Relaxed point defects in SiSeS (P21/c)

Each is one defect in a periodic cell, named by the atoms that it adds and removes. Nearby atoms may have rearranged, and its site needn't be the most stable one. Unless it was free, the lattice is the bulk crystal's, which may come from another functional.

One interstitial P atom (PS16Se16Si16, charge -3), loosely relaxed in r2SCAN+rVV10:
49
Lattice="5.0347 -7.6851 5.6134 5.0347 7.6851 5.6134 -3.2261 0 11.9167" pbc="T T T"
Si 0.636 0.836 0.78
Se 0.993 0.843 3.021
Si 4.224 -1.242 5.002
Si 4.304 6.577 4.95
S 3.936 0.908 5.359
Se 2.448 -2.523 5.542
Se 3.09 4.819 5.716
S -0.443 -1.053 5.996
P 5.688 -2.005 6.421
Si -1.015 0.873 6.7
Si 3.902 -2.785 7.489
Si 3.493 4.858 7.945
S 3.136 -4.729 8.288
Se 5.994 1.029 8.494
Se 2.597 -1.119 8.598
S 2.818 2.953 8.634
S 5.52 4.78 8.582
Se -0.714 0.812 8.973
S 5.858 -3.054 9.097
Si 4.877 2.832 9.238
Si 4.977 -4.883 9.323
Si 2.894 -1.084 10.813
S 8.689 0.795 11.289
S 2.025 0.778 11.482
Se 5.156 2.86 11.504
Se 5.206 -5.056 11.618
Se 1.833 -2.964 11.578
Se 1.454 4.819 11.598
S 4.848 -0.816 11.653
S -1.942 -1.063 11.963
Si 3.999 1.062 12.243
Si 1.828 4.85 13.841
Si 2.043 -2.92 13.863
Se 7.366 -0.988 14.272
S 3.88 4.754 14.423
Se 4.287 1.065 14.511
S 1.254 -4.783 14.604
S 4.054 -3.149 14.603
Se 0.991 -1.082 14.551
S 1.145 2.982 14.58
Si 3.257 -4.999 15.302
Si 3.181 2.914 15.277
Si 7.62 -1.016 16.538
S 4.108 -0.16 17.275
S 7.028 0.9 17.258
Se 3.406 3.197 17.498
Se 3.629 -5.085 17.554
Si 2.688 1.054 18.072
Se 5.769 -1.001 20.23

One interstitial P atom (PS16Se16Si16, charge -1), relaxed in r2SCAN+rVV10:
49
Lattice="5.0347 -7.6851 5.6134 5.0347 7.6851 5.6134 -3.2261 0 11.9167" pbc="T T T"
Se 1.07 0.954 3.032
Si 3.809 -1.082 4.762
Si 4.413 6.578 5.001
S 3.784 0.965 5.459
Se 2.408 -2.595 5.603
Se 3.195 4.789 5.696
S -0.411 -0.875 5.978
Si 4.05 -2.621 7.534
Si 3.463 4.84 7.951
S 3.284 -4.599 8.094
Se 2.658 -1.042 8.568
Se 5.932 1.044 8.622
S 2.738 2.96 8.665
S 5.47 4.733 8.652
S 5.873 -2.88 8.889
Se -0.708 0.985 8.889
Si 5.049 -4.775 9.239
Si 4.761 2.839 9.356
Si 2.913 -1.098 10.816
S 8.785 0.805 11.303
Se 5.108 -4.856 11.535
S 2.058 0.757 11.505
Se 1.758 -2.931 11.565
Se 5.096 2.821 11.619
Se 1.575 4.824 11.64
S 4.866 -0.897 11.674
S -1.849 -1.073 12.039
Si 3.942 -6.653 12.25
Si 4.016 0.955 12.311
Si -2.493 0.86 12.691
Si 1.951 -2.84 13.86
Si 1.963 4.859 13.891
Se 7.377 -0.981 14.253
Se 0.754 -0.981 14.39
S 3.994 4.703 14.546
S 3.964 -2.974 14.606
Se 4.277 0.956 14.589
S 1.219 2.994 14.609
S 1.213 -4.678 14.689
Si 3.253 -4.871 15.305
Si 3.239 2.849 15.298
Si 7.652 -0.979 16.517
S 6.942 0.924 17.193
Se 3.78 -5.095 17.535
Se 3.573 2.932 17.554
P 2.198 -2.141 17.658
S 3.71 -0.661 17.8
Si 2.509 1.037 18.252
Se 5.947 -0.979 20.285

One interstitial P atom (PS16Se16Si16, charge +1), relaxed in r2SCAN+rVV10:
49
Lattice="5.0347 -7.6851 5.6134 5.0347 7.6851 5.6134 -3.2261 0 11.9167" pbc="T T T"
Se 0.996 1.037 2.983
Si 4.336 6.614 4.987
S 3.657 0.864 5.642
Se 3.359 -2.841 5.667
Se 3.175 4.8 5.697
S -0.19 -0.777 5.943
Si 5.655 -6.709 6.34
Si 3.621 -2.776 7.933
Si 3.591 4.842 7.951
S 5.644 4.761 8.542
S 2.925 -4.673 8.628
S 5.634 -2.864 8.634
Se 6.058 1.022 8.553
Se 2.392 -0.99 8.653
S 2.929 2.956 8.749
Se -0.685 0.992 8.89
Si 4.947 -4.775 9.313
Si 4.996 2.879 9.314
Si 2.565 -1.13 10.924
S 8.691 0.865 11.207
Se 5.509 2.937 11.541
Se 1.635 5.095 11.54
Se 5.304 -4.75 11.573
Se 1.755 -3.112 11.634
S 4.53 -0.677 11.612
S 1.084 0.278 11.617
S -1.924 -0.957 11.997
P 2.065 2.058 11.984
Si 4.126 -6.559 12.248
Si 4.206 1.281 12.378
Si 2.051 4.927 13.76
Si 1.986 -2.869 13.899
S 1.527 2.734 14.126
Se 7.544 -0.95 14.192
S 1.223 -4.724 14.633
S 3.999 -2.975 14.61
Se 0.902 -0.992 14.6
Se 4.688 1.09 14.598
S 4.02 4.805 14.563
Si 3.47 2.852 15.247
Si 3.255 -4.864 15.278
Si 7.889 -0.822 16.443
Si 1.224 -0.998 16.86
S 7.159 1.053 17.114
Se 3.564 -4.869 17.543
S 3.257 -0.785 17.499
Se 3.426 2.996 17.495
Si 2.449 1.05 18.22
Se 5.784 -1.149 20.238

One interstitial P atom (PS16Se16Si16, charge +3), loosely relaxed in r2SCAN+rVV10:
49
Lattice="5.0347 -7.6851 5.6134 5.0347 7.6851 5.6134 -3.2261 0 11.9167" pbc="T T T"
Se 1.101 1.028 2.923
Se 3.409 -3.036 5.612
S 3.802 0.719 5.641
Se 3.264 4.818 5.623
S -0.294 -0.906 5.899
Si 5.654 -6.687 6.312
Si 5.748 0.998 6.459
Si 3.532 -2.792 7.87
Si 3.57 4.805 7.909
S 2.969 -4.703 8.619
S 5.634 -2.815 8.629
Se 2.451 -0.961 8.573
S 2.85 2.896 8.559
S 5.585 4.684 8.609
Se 6.03 0.934 8.688
Se -0.707 0.925 8.842
Si 4.98 -4.883 9.289
Si 4.839 2.814 9.328
Si 9.348 -0.986 10.597
Si 2.751 -1.033 10.868
S 8.672 0.938 11.259
Se 5.307 -4.853 11.531
Se 1.637 -2.893 11.539
S 4.753 -0.913 11.601
S 2.006 0.843 11.562
Se 5.12 2.848 11.589
Se 1.593 4.869 11.643
S -1.891 -0.86 11.861
Si 4.068 -6.673 12.184
Si 4.018 0.98 12.28
Si 2.009 -2.855 13.777
Si 2.083 4.831 13.89
Se 7.435 -1.038 14.175
S 4.051 -3.003 14.426
S 1.24 -4.693 14.565
Se 0.99 -0.964 14.556
Se 4.378 0.962 14.556
S 1.264 2.987 14.579
S 4.047 4.708 14.634
Si 3.285 -4.858 15.104
Si 3.287 2.795 15.293
Si 7.767 -0.943 16.419
Si 1.177 -1.167 16.784
S 7.087 0.965 17.081
Se 3.737 -4.945 17.402
S 3.344 -1.017 17.522
Se 3.638 2.769 17.573
P 4.09 -2.629 18.837
Se 5.913 -0.956 20.153

One interstitial P atom (PS16Se16Si16, charge -2, atomic moments summing to 0.5 μB), loosely relaxed in r2SCAN+rVV10:
49
Lattice="5.0347 -7.6851 5.6134 5.0347 7.6851 5.6134 -3.2261 0 11.9167" pbc="T T T"
Se 1.111 0.96 3.016
Si 3.546 -1.008 4.748
Si 4.412 6.595 4.999
Se 2.377 -2.789 5.637
S 3.717 1.034 5.612
Se 3.21 4.795 5.701
S -0.383 -0.885 5.97
Si 5.667 1.099 6.397
Si 4.008 -2.67 7.492
Si 3.488 4.83 7.958
S 3.261 -4.628 8.165
Se 2.689 -1.037 8.547
Se 6.002 1.081 8.687
S 2.768 2.959 8.694
S 5.485 4.744 8.681
S 5.873 -2.897 8.844
Se -0.708 0.963 8.889
Si 5.067 -4.783 9.247
Si 4.792 2.844 9.404
Si 2.9 -1.136 10.785
S 8.786 0.821 11.295
Se 5.168 -4.876 11.547
Se 1.826 -3.013 11.495
S 2.02 0.707 11.491
S 4.851 -0.901 11.657
Se 5.039 2.817 11.677
Se 1.566 4.852 11.653
S -1.847 -1.056 12.028
Si 3.976 -6.658 12.249
Si 3.971 0.927 12.312
Si -2.483 0.884 12.683
Si 2.039 -2.786 13.8
Si 1.966 4.856 13.902
Se 7.401 -0.986 14.252
Se 0.847 -0.97 14.374
S 1.27 -4.631 14.63
S 4.058 -2.994 14.57
Se 4.272 0.936 14.586
S 1.236 2.982 14.61
S 3.996 4.704 14.552
Si 3.287 -4.849 15.275
Si 3.259 2.837 15.314
Si 7.677 -0.978 16.516
S 6.976 0.929 17.184
Se 3.76 -5.053 17.514
Se 3.626 2.931 17.542
P 2.022 -2.075 17.585
S 3.576 -0.639 17.802
Se 5.93 -0.982 20.281

One interstitial P atom (PS16Se16Si16, atomic moments summing to 0.5 μB), relaxed in r2SCAN+rVV10:
49
Lattice="5.0347 -7.6851 5.6134 5.0347 7.6851 5.6134 -3.2261 0 11.9167" pbc="T T T"
Se 1.036 1.01 2.99
Se 3.385 -2.871 5.632
S 3.703 0.856 5.581
Se 3.181 4.882 5.667
S -0.18 -0.796 5.929
Si 5.676 -6.691 6.357
Si 3.69 -2.822 7.89
Si 3.601 4.912 7.915
S 2.98 -4.701 8.621
S 5.709 -2.916 8.586
Se 2.479 -1.049 8.618
Se 5.995 1.026 8.575
S 5.637 4.804 8.556
S 2.919 3.02 8.663
Se -0.62 0.979 8.87
Si 5 -4.801 9.31
Si 4.964 2.917 9.304
Si 9.34 -0.962 10.58
Si 2.624 -1.247 10.89
S 8.685 0.943 11.298
S 1.096 0.075 11.544
Se 5.436 2.917 11.534
Se 5.345 -4.772 11.567
Se 1.815 -3.229 11.624
P 2.037 1.909 11.572
Se 1.653 5.062 11.647
S 4.537 -0.751 11.678
S -1.955 -0.934 11.99
Si 4.147 -6.579 12.231
Si 4.048 1.261 12.275
Si 2.023 -2.922 13.88
Si 1.987 5.01 13.909
Se 7.506 -0.932 14.227
Se 4.394 1.145 14.549
S 1.27 -4.772 14.642
S 4.032 -3.006 14.612
Se 0.943 -1.039 14.574
S 1.246 3.12 14.603
S 3.999 4.859 14.609
Si 3.303 -4.898 15.284
Si 3.271 2.964 15.293
Si 7.873 -0.872 16.48
Si 1.264 -1.025 16.837
S 7.178 1.034 17.115
Se 3.627 -4.891 17.543
S 3.271 -0.824 17.543
Se 3.554 2.929 17.559
Si 2.478 1.044 18.225
Se 5.857 -0.864 20.232

One interstitial P atom (PS16Se16Si16, charge +2, atomic moments summing to 0.6 μB), loosely relaxed in r2SCAN+rVV10:
49
Lattice="5.0347 -7.6851 5.6134 5.0347 7.6851 5.6134 -3.2261 0 11.9167" pbc="T T T"
Se 0.979 1.035 2.989
Si 4.335 6.621 4.988
Se 3.381 -2.858 5.667
S 3.641 0.857 5.657
Se 3.166 4.798 5.677
S -0.163 -0.829 5.95
Si 5.644 -6.7 6.345
Si 5.659 1.045 6.315
Si 3.615 -2.784 7.936
Si 3.608 4.829 7.925
S 5.665 4.764 8.503
S 2.893 -4.669 8.64
Se 2.38 -0.965 8.606
Se 6.091 1.024 8.554
S 5.611 -2.871 8.676
S 2.953 2.952 8.752
Se -0.701 0.961 8.922
Si 4.915 -4.791 9.331
Si 5.029 2.888 9.291
Si 2.901 6.787 10.803
Si 2.599 -1.045 10.862
S 8.68 0.865 11.206
S 4.57 -0.582 11.521
Se 5.541 3.018 11.529
Se 5.247 -4.785 11.598
Se 1.736 -2.99 11.621
S 1.108 0.372 11.645
Se 1.648 4.978 11.556
S -1.923 -0.944 11.989
P 2.116 2.1 12.09
Si 4.121 -6.625 12.275
Si 4.3 1.345 12.368
Si 2.033 4.927 13.808
Si 2.005 -2.85 13.906
S 1.476 2.726 14.147
Se 7.543 -0.977 14.187
S 4.022 4.769 14.538
S 1.237 -4.723 14.582
S 4.015 -2.978 14.607
Se 0.879 -1.002 14.604
Se 4.637 1.042 14.593
Si 3.254 -4.867 15.274
Si 3.463 2.832 15.251
Si 1.217 -0.995 16.865
S 7.133 0.919 17.17
Se 3.539 -4.847 17.545
S 3.257 -0.77 17.489
Se 3.373 3.009 17.478
Se 5.77 -1.135 20.229
